Relaxed crystal structures

LaSc2NbS6 (R-3m), relaxed in r2SCAN+rVV10:
{"group": "R-3m", "cell": {"a": 4.473, "c": 37.098}, "sites": [["La", "3a", 0, 0, 0], ["Sc", "6c", 0, 0, 0.2268], ["Nb", "3b", 0, 0, 0.5], ["S", "6c", 0, 0, 0.1533], ["S", "6c", 0, 0, 0.2967], ["S", "6c", 0, 0, 0.4315]]}

LaSc2NbS6 (P21/m), relaxed in r2SCAN+rVV10:
{"group": "P2_1/m", "cell": {"a": 10.482, "b": 3.729, "c": 10.975, "beta": 108.9}, "sites": [["La", "2e", 0.558, 0.25, 0.1976], ["Sc", "2e", 0.1716, 0.25, 0.0038], ["Sc", "2e", 0.958, 0.25, 0.3419], ["Nb", "2e", 0.3789, 0.75, 0.4355], ["S", "2e", -0.0136, 0.25, 0.117], ["S", "2e", 0.1208, 0.75, 0.4488], ["S", "2e", 0.7855, 0.75, 0.2307], ["S", "2e", 0.6, 0.75, 0.4104], ["S", "2e", 0.3086, 0.25, 0.2672], ["S", "2e", 0.3656, 0.75, 0.0375]]}

LaSc2NbS6 (C2/m), relaxed in r2SCAN+rVV10:
{"group": "C2/m", "cell": {"a": 12.203, "b": 3.694, "c": 19.224, "beta": 105.9}, "sites": [["La", "4i", 0.5653, 0, 0.1952], ["Nb", "4i", 0.7596, 0, 0.0642], ["Sc", "4i", 0.879, 0, 0.3274], ["Sc", "4i", 0.1832, 0, 0.4171], ["S", "4i", 0.3869, 0, 0.0506], ["S", "4i", 0.143, 0, 0.1057], ["S", "4i", 0.889, 0, 0.2009], ["S", "4i", 0.2266, 0, 0.2952], ["S", "4i", 0.5317, 0, 0.3651], ["S", "4i", 0.8336, 0, 0.4538]]}

LaSc2NbS6 (P21/c), relaxed in r2SCAN+rVV10:
{"group": "P2_1/n", "cell": {"a": 12.108, "b": 13.427, "c": 10.929, "beta": 106.6}, "sites": [["La", "4e", 0.7786, 0.6794, 0.6648], ["La", "4e", 0.7725, 0.6758, 0.0312], ["Sc", "4e", 0.4167, 0.0941, 0.2221], ["Sc", "4e", 0.4121, 0.1008, 0.5554], ["Sc", "4e", 0.4101, 0.0973, 0.8858], ["Sc", "4e", 0.4419, 0.6145, 0.9032], ["Nb", "4e", 0.4626, 0.5908, 0.2652], ["Nb", "4e", 0.4662, 0.584, 0.568], ["S", "4e", 0.1898, 0.1496, 0.1394], ["S", "4e", 0.1939, 0.1426, 0.4646], ["S", "4e", 0.1904, 0.1464, 0.8191], ["S", "4e", 0.122, 0.463, 0.1206], ["S", "4e", 0.1173, 0.4678, 0.4544], ["S", "4e", 0.1221, 0.4696, 0.7896], ["S", "4e", 0.5282, 0.7784, 0.261], ["S", "4e", 0.5341, 0.7787, 0.5971], ["S", "4e", 0.5516, 0.7794, 0.9339], ["S", "4e", 0.3942, 0.4221, 0.2178], ["S", "4e", 0.3818, 0.4199, 0.5424], ["S", "4e", 0.4088, 0.4292, 0.8785]]}

LaSc2NbS6 (Cm), relaxed in r2SCAN+rVV10:
{"group": "Cm", "cell": {"a": 18.81, "b": 10.857, "c": 7.125, "beta": 107.65}, "sites": [["La", "2a", 0.1667, 0, 0.5], ["La", "2a", 0.4958, 0, 0.4878], ["La", "2a", 0.8304, 0, 0.4741], ["Nb", "2a", 0.9829, 0, -0.0061], ["Nb", "4b", 0.845, 0.1366, -0.0013], ["Sc", "2a", 0.3317, 0, -0.0108], ["Sc", "2a", 0.6661, 0, -0.0105], ["Sc", "4b", 0.0005, 0.3328, -0.0043], ["Sc", "4b", 0.6658, 0.3359, -0.0142], ["S", "2a", 0.9259, 0, 0.2486], ["S", "2a", 0.2467, 0, 0.2102], ["S", "2a", 0.5814, 0, 0.2122], ["S", "4b", 0.9128, 0.3257, 0.2052], ["S", "4b", 0.25, 0.3335, 0.1946], ["S", "4b", 0.5773, 0.3375, 0.2017], ["S", "2a", 0.0819, 0, 0.7746], ["S", "2a", 0.4196, 0, 0.7766], ["S", "2a", 0.7552, 0, 0.7714], ["S", "4b", 0.0859, 0.3336, 0.774], ["S", "4b", 0.4188, 0.3347, 0.7702], ["S", "4b", 0.7561, 0.3269, 0.7797]]}

LaSc2NbS6 (Cmcm), relaxed in r2SCAN+rVV10:
{"group": "Cmcm", "cell": {"a": 10.716, "b": 6.186, "c": 41.1}, "sites": [["La", "4a", 0, 0, 0], ["La", "8f", 0, 0.3353, 0.1675], ["Sc", "8f", 0, 0.6677, 0.0838], ["Sc", "16h", 0.3341, 0.6676, 0.0838], ["Nb", "4c", 0, 0.0069, 0.25], ["Nb", "8g", 0.3357, -0.0003, 0.25], ["S", "8f", 0, 0.3363, 0.0473], ["S", "16h", 0.3323, 0.3333, 0.0476], ["S", "8f", 0, -0.001, 0.1204], ["S", "16h", 0.3324, 0.002, 0.1201], ["S", "8f", 0, 0.6775, 0.2135], ["S", "16h", 0.3289, 0.6644, 0.2135]]}

LaSc2NbS6 (P-1), relaxed in r2SCAN+rVV10:
{"group": "P-1", "cell": {"a": 7.537, "b": 11.694, "c": 12.44, "alpha": 117.09, "beta": 107.14, "gamma": 90.41}, "sites": [["La", "2i", 0.0312, 0.1629, 0.321], ["La", "2i", 0.4638, 0.8305, 0.6785], ["Sc", "2i", 0.0546, 0.5064, 0.3471], ["Sc", "2i", 0.1181, 0.154, 0.9847], ["Sc", "2i", 0.3699, 0.8473, 0.9982], ["Sc", "2i", 0.454, 0.4951, 0.6531], ["Nb", "2i", 0.2382, 0.1333, 0.6283], ["Nb", "2i", 0.3575, 0.8837, 0.3922], ["S", "2i", 0.0147, 0.1426, 0.7632], ["S", "2i", 0.0583, 0.7033, 0.8735], ["S", "2i", 0.1426, 0.8967, 0.5239], ["S", "2i", 0.1731, 0.6227, 0.598], ["S", "2i", 0.1853, 0.028, 0.1205], ["S", "2i", 0.208, 0.3624, 0.6705], ["S", "2i", 0.2912, 0.6341, 0.3243], ["S", "2i", 0.3165, 0.9763, 0.8769], ["S", "2i", 0.3241, 0.3773, 0.4015], ["S", "2i", 0.3538, 0.1133, 0.4584], ["S", "2i", 0.4392, 0.2957, 0.1262], ["S", "2i", 0.4738, 0.8434, 0.2156]]}

LaSc2NbS6 (P-1), no spin, relaxed in r2SCAN+rVV10:
{"group": "P-1", "cell": {"a": 6.395, "b": 7.426, "c": 19.204, "alpha": 89.46, "beta": 105.51, "gamma": 72.85}, "sites": [["La", "2i", 0.1198, 0.2308, 0.194], ["La", "2i", 0.1251, 0.725, 0.1944], ["Nb", "2i", 0.5052, 0.67, 0.0663], ["Nb", "2i", 0.5085, 0.1305, 0.0643], ["Sc", "2i", 0.7551, 0.0658, 0.3272], ["Sc", "2i", 0.7546, 0.5667, 0.3278], ["Sc", "2i", 0.3655, 0.4107, 0.4168], ["Sc", "2i", 0.3654, 0.9109, 0.4167], ["S", "2i", 0.7524, 0.3282, 0.0504], ["S", "2i", 0.7833, 0.824, 0.0498], ["S", "2i", 0.2852, 0.4395, 0.1054], ["S", "2i", 0.271, 0.9452, 0.1046], ["S", "2i", 0.7742, 0.0633, 0.2012], ["S", "2i", 0.7719, 0.5691, 0.2006], ["S", "2i", 0.4506, 0.393, 0.2949], ["S", "2i", 0.4492, 0.8939, 0.2941], ["S", "2i", 0.0608, 0.2392, 0.3644], ["S", "2i", 0.0614, 0.7383, 0.366], ["S", "2i", 0.6659, 0.0837, 0.454], ["S", "2i", 0.6661, 0.5842, 0.4538]]}

LaSc2NbS6 (P-1), relaxed in r2SCAN+rVV10:
{"group": "P-1", "cell": {"a": 12.182, "b": 13.437, "c": 10.944, "alpha": 90.07, "beta": 107.54, "gamma": 89.36}, "sites": [["La", "2i", 0.7739, 0.678, 0.3201], ["La", "2i", 0.7737, 0.6759, 0.6887], ["La", "2i", 0.2748, 0.8269, 0.8352], ["La", "2i", 0.2759, 0.8172, 0.1992], ["Sc", "2i", 0.4153, 0.0988, 0.2237], ["Sc", "2i", 0.4139, 0.0971, 0.5544], ["Sc", "2i", 0.4148, 0.0999, 0.8888], ["Sc", "2i", 0.9095, 0.4027, 0.7181], ["Sc", "2i", 0.9028, 0.4078, 0.049], ["Sc", "2i", 0.9186, 0.4019, 0.3907], ["Sc", "2i", 0.9433, 0.8851, 0.0683], ["Sc", "2i", 0.9515, 0.897, 0.7347], ["Nb", "2i", 0.9629, 0.9086, 0.4192], ["Nb", "2i", 0.4661, 0.5821, 0.2414], ["Nb", "2i", 0.4588, 0.5983, 0.6016], ["Nb", "2i", 0.4572, 0.5995, 0.87], ["S", "2i", 0.1966, 0.1529, 0.1504], ["S", "2i", 0.1933, 0.1573, 0.4833], ["S", "2i", 0.1961, 0.1448, 0.8054], ["S", "2i", 0.6866, 0.3584, 0.6439], ["S", "2i", 0.6875, 0.3458, 0.9813], ["S", "2i", 0.6972, 0.3502, 0.3189], ["S", "2i", 0.1139, 0.4649, 0.1232], ["S", "2i", 0.1254, 0.4631, 0.4613], ["S", "2i", 0.1197, 0.4685, 0.7873], ["S", "2i", 0.6206, 0.031, 0.6223], ["S", "2i", 0.6237, 0.0345, 0.9559], ["S", "2i", 0.6207, 0.0293, 0.2893], ["S", "2i", 0.5355, 0.7751, 0.2626], ["S", "2i", 0.546, 0.7751, 0.5982], ["S", "2i", 0.524, 0.7809, 0.9228], ["S", "2i", 0.0398, 0.7184, 0.7649], ["S", "2i", 0.0533, 0.7186, 0.1025], ["S", "2i", 0.024, 0.7185, 0.4244], ["S", "2i", 0.3806, 0.4226, 0.2043], ["S", "2i", 0.3971, 0.4284, 0.546], ["S", "2i", 0.4013, 0.4289, 0.8878], ["S", "2i", 0.9044, 0.0766, 0.7121], ["S", "2i", 0.9006, 0.0746, 0.0463], ["S", "2i", 0.892, 0.0765, 0.3785]]}

LaSc2NbS6 (P21/c), relaxed in r2SCAN+rVV10:
{"group": "P2_1/n", "cell": {"a": 12.089, "b": 13.576, "c": 10.87, "beta": 107.71}, "sites": [["La", "4e", 0.7574, 0.67, 0.66], ["La", "4e", 0.7612, 0.6684, 0.0258], ["Nb", "4e", 0.4365, 0.0817, 0.9208], ["Nb", "4e", 0.4238, 0.0855, 0.1881], ["Sc", "4e", 0.4258, 0.102, 0.5604], ["Sc", "4e", 0.4441, 0.613, 0.2302], ["Sc", "4e", 0.4364, 0.6061, 0.567], ["Sc", "4e", 0.4285, 0.6101, 0.8933], ["S", "4e", 0.213, 0.1622, 0.1487], ["S", "4e", 0.2107, 0.156, 0.4836], ["S", "4e", 0.2158, 0.1538, 0.8241], ["S", "4e", 0.1283, 0.4708, 0.1309], ["S", "4e", 0.1435, 0.4568, 0.4775], ["S", "4e", 0.1211, 0.474, 0.7816], ["S", "4e", 0.5114, 0.7903, 0.2442], ["S", "4e", 0.5232, 0.7887, 0.6059], ["S", "4e", 0.5267, 0.7821, 0.9281], ["S", "4e", 0.4087, 0.4226, 0.2148], ["S", "4e", 0.4155, 0.4215, 0.5529], ["S", "4e", 0.4116, 0.4244, 0.8869]]}

LaSc2NbS6 (R3), relaxed in r2SCAN+rVV10:
{"group": "R3", "cell": {"a": 6.88, "c": 126.375}, "sites": [["La", "3a", 0, 0, 0.0074], ["La", "3a", 0, 0, 0.3638], ["La", "3a", 0, 0, 0.7198], ["La", "3a", 0, 0, 0.076], ["La", "3a", 0, 0, 0.4324], ["La", "3a", 0, 0, 0.7881], ["La", "3a", 0, 0, 0.1434], ["La", "3a", 0, 0, 0.5031], ["Sc", "3a", 0, 0, 0.6814], ["Sc", "3a", 0, 0, 0.0374], ["Sc", "3a", 0, 0, 0.3936], ["Sc", "3a", 0, 0, 0.7498], ["Sc", "3a", 0, 0, 0.1059], ["Sc", "3a", 0, 0, 0.4623], ["Sc", "3a", 0, 0, 0.8184], ["Sc", "3a", 0, 0, 0.173], ["Sc", "3a", 0, 0, 0.2246], ["Sc", "3a", 0, 0, 0.9148], ["Sc", "9b", 0.4999, -0.0002, 0.9148], ["Sc", "3a", 0, 0, 0.605], ["Sc", "3a", 0, 0, 0.324], ["Sc", "3a", 0, 0, 0.6553], ["Nb", "3a", 0, 0, 0.1987], ["Nb", "9b", 0.5074, 0.012, 0.1988], ["Nb", "3a", 0, 0, 0.2972], ["Nb", "9b", 0.5021, 0.0086, 0.2979], ["S", "9b", 0.4062, 0.0097, 0.0016], ["S", "9b", 0.9397, 0.6797, 0.0246], ["S", "9b", 0.0739, 0.3453, 0.0475], ["S", "9b", 0.6053, 0.0126, 0.0704], ["S", "9b", 0.7401, 0.6786, 0.0932], ["S", "9b", 0.2684, 0.3443, 0.1162], ["S", "9b", 0.4112, 0.0165, 0.1387], ["S", "9b", 0.958, 0.6868, 0.1611], ["S", "3a", 0, 0, 0.853], ["S", "9b", 0.4954, -0.0002, 0.8532], ["S", "3a", 0, 0, 0.8777], ["S", "9b", 0.4991, 0.0004, 0.8775], ["S", "3a", 0, 0, 0.5698], ["S", "9b", 0.4967, -0.0067, 0.5691], ["S", "3a", 0, 0, 0.2599], ["S", "9b", 0.5029, 0.0059, 0.2606], ["S", "3a", 0, 0, 0.9523], ["S", "9b", 0.5031, 0.0026, 0.9522], ["S", "3a", 0, 0, 0.9773], ["S", "9b", 0.5023, -0.0069, 0.9764]]}

LaSc2NbS6 (Cmcm), no spin, relaxed in r2SCAN+rVV10:
{"group": "Cmcm", "cell": {"a": 10.693, "b": 6.174, "c": 41.652}, "sites": [["La", "4a", 0, 0, 0], ["La", "8f", 0, 0.3354, 0.1655], ["Sc", "8f", 0, 0.6677, 0.0828], ["Sc", "16h", 0.3342, 0.6678, 0.0828], ["Nb", "4c", 0, 0.3355, 0.25], ["Nb", "8g", 0.3333, 0.3355, 0.25], ["S", "8f", 0, 0.3366, 0.0467], ["S", "16h", 0.3323, 0.3333, 0.047], ["S", "8f", 0, -0.0013, 0.119], ["S", "16h", 0.3322, 0.0023, 0.1186], ["S", "8f", 0, 0.6728, 0.2138], ["S", "16h", 0.3313, 0.6668, 0.2138]]}

LaSc2NbS6 (P21/c), relaxed in r2SCAN+rVV10:
{"group": "P2_1/n", "cell": {"a": 12.296, "b": 13.47, "c": 10.819, "beta": 108.23}, "sites": [["La", "4e", 0.7675, 0.6724, 0.9871], ["La", "4e", 0.7705, 0.6748, 0.3587], ["Sc", "4e", 0.423, 0.0964, 0.2277], ["Sc", "4e", 0.4111, 0.0998, 0.5466], ["Sc", "4e", 0.4127, 0.0984, 0.8868], ["Sc", "4e", 0.4403, 0.603, 0.8999], ["Nb", "4e", 0.4539, 0.6049, 0.2715], ["Nb", "4e", 0.4574, 0.5938, 0.5417], ["S", "4e", 0.202, 0.1479, 0.1509], ["S", "4e", 0.1928, 0.1526, 0.469], ["S", "4e", 0.1987, 0.1616, 0.8208], ["S", "4e", 0.1207, 0.4679, 0.1291], ["S", "4e", 0.1157, 0.4702, 0.4539], ["S", "4e", 0.1293, 0.4662, 0.7952], ["S", "4e", 0.5458, 0.7767, 0.2701], ["S", "4e", 0.5153, 0.7808, 0.5869], ["S", "4e", 0.5327, 0.7792, 0.9262], ["S", "4e", 0.4102, 0.4317, 0.2239], ["S", "4e", 0.3807, 0.4265, 0.5331], ["S", "4e", 0.4034, 0.4212, 0.8775]]}

LaSc2NbS6 (P21/c), relaxed in r2SCAN+rVV10:
{"group": "P2_1/c", "cell": {"a": 10.841, "b": 13.594, "c": 13.67, "beta": 122.12}, "sites": [["La", "4e", 0.0596, 0.173, 0.2458], ["La", "4e", 0.4354, 0.1725, 0.2432], ["Sc", "4e", 0.0432, 0.6048, 0.9363], ["Sc", "4e", 0.2912, 0.1086, 0.5604], ["Sc", "4e", 0.3701, 0.617, 0.9355], ["Sc", "4e", 0.3704, 0.1, 0.9218], ["Nb", "4e", 0.0133, 0.079, 0.9349], ["Nb", "4e", 0.2662, 0.5858, 0.5734], ["S", "4e", 0.0201, 0.0774, 0.4118], ["S", "4e", 0.0918, 0.7141, 0.514], ["S", "4e", 0.106, 0.6499, 0.7844], ["S", "4e", 0.1621, 0.526, 0.3767], ["S", "4e", 0.1768, 0.0467, 0.1407], ["S", "4e", 0.2224, 0.167, 0.7084], ["S", "4e", 0.2271, 0.2124, 0.9763], ["S", "4e", 0.3053, 0.574, 0.0863], ["S", "4e", 0.3585, 0.0794, 0.4102], ["S", "4e", 0.4223, 0.7133, 0.5356], ["S", "4e", 0.4402, 0.6483, 0.788], ["S", "4e", 0.4912, 0.026, 0.1219]]}

LaSc3S6 (P21/c), no spin, relaxed in r2SCAN+rVV10:
{"group": "P2_1/c", "cell": {"a": 11.148, "b": 13.643, "c": 13.751, "beta": 122.66}, "sites": [["La", "4e", 0.0593, 0.1655, 0.2382], ["La", "4e", 0.4243, 0.1683, 0.238], ["Sc", "4e", 0.0496, 0.6112, 0.9485], ["Sc", "4e", 0.2906, 0.1048, 0.5594], ["Sc", "4e", 0.3737, 0.6161, 0.9358], ["Sc", "4e", 0.3606, 0.0962, 0.914], ["Sc", "4e", 0.0275, 0.0996, 0.9176], ["Sc", "4e", 0.305, 0.5968, 0.5798], ["S", "4e", 0.0262, 0.0722, 0.4118], ["S", "4e", 0.0964, 0.7105, 0.5158], ["S", "4e", 0.1104, 0.6587, 0.7956], ["S", "4e", 0.166, 0.5251, 0.3755], ["S", "4e", 0.168, 0.0327, 0.1267], ["S", "4e", 0.2175, 0.1697, 0.7021], ["S", "4e", 0.2315, 0.2178, 0.971], ["S", "4e", 0.312, 0.5764, 0.0884], ["S", "4e", 0.3559, 0.0748, 0.4071], ["S", "4e", 0.4447, 0.7188, 0.5418], ["S", "4e", 0.4506, 0.6565, 0.7961], ["S", "4e", 0.498, 0.0296, 0.1215]]}

LaSc3S6 (P21/c), no spin, relaxed in r2SCAN+rVV10:
{"group": "P2_1/n", "cell": {"a": 12.142, "b": 13.647, "c": 11.145, "beta": 107.62}, "sites": [["La", "4e", 0.763, 0.6671, 0.6551], ["La", "4e", 0.7606, 0.667, 0.0205], ["Sc", "4e", 0.416, 0.0961, 0.8884], ["Sc", "4e", 0.4175, 0.099, 0.2198], ["Sc", "4e", 0.419, 0.0984, 0.5599], ["Sc", "4e", 0.4485, 0.6099, 0.2308], ["Sc", "4e", 0.4393, 0.6064, 0.5633], ["Sc", "4e", 0.4364, 0.6148, 0.8973], ["S", "4e", 0.2034, 0.1687, 0.1521], ["S", "4e", 0.2047, 0.157, 0.48], ["S", "4e", 0.2026, 0.1594, 0.8194], ["S", "4e", 0.1272, 0.4682, 0.1242], ["S", "4e", 0.1235, 0.4735, 0.4568], ["S", "4e", 0.1224, 0.4715, 0.7917], ["S", "4e", 0.5161, 0.7878, 0.2531], ["S", "4e", 0.5278, 0.7836, 0.5924], ["S", "4e", 0.5418, 0.7807, 0.9328], ["S", "4e", 0.4074, 0.4233, 0.2209], ["S", "4e", 0.4108, 0.4246, 0.5531], ["S", "4e", 0.4116, 0.4284, 0.8889]]}
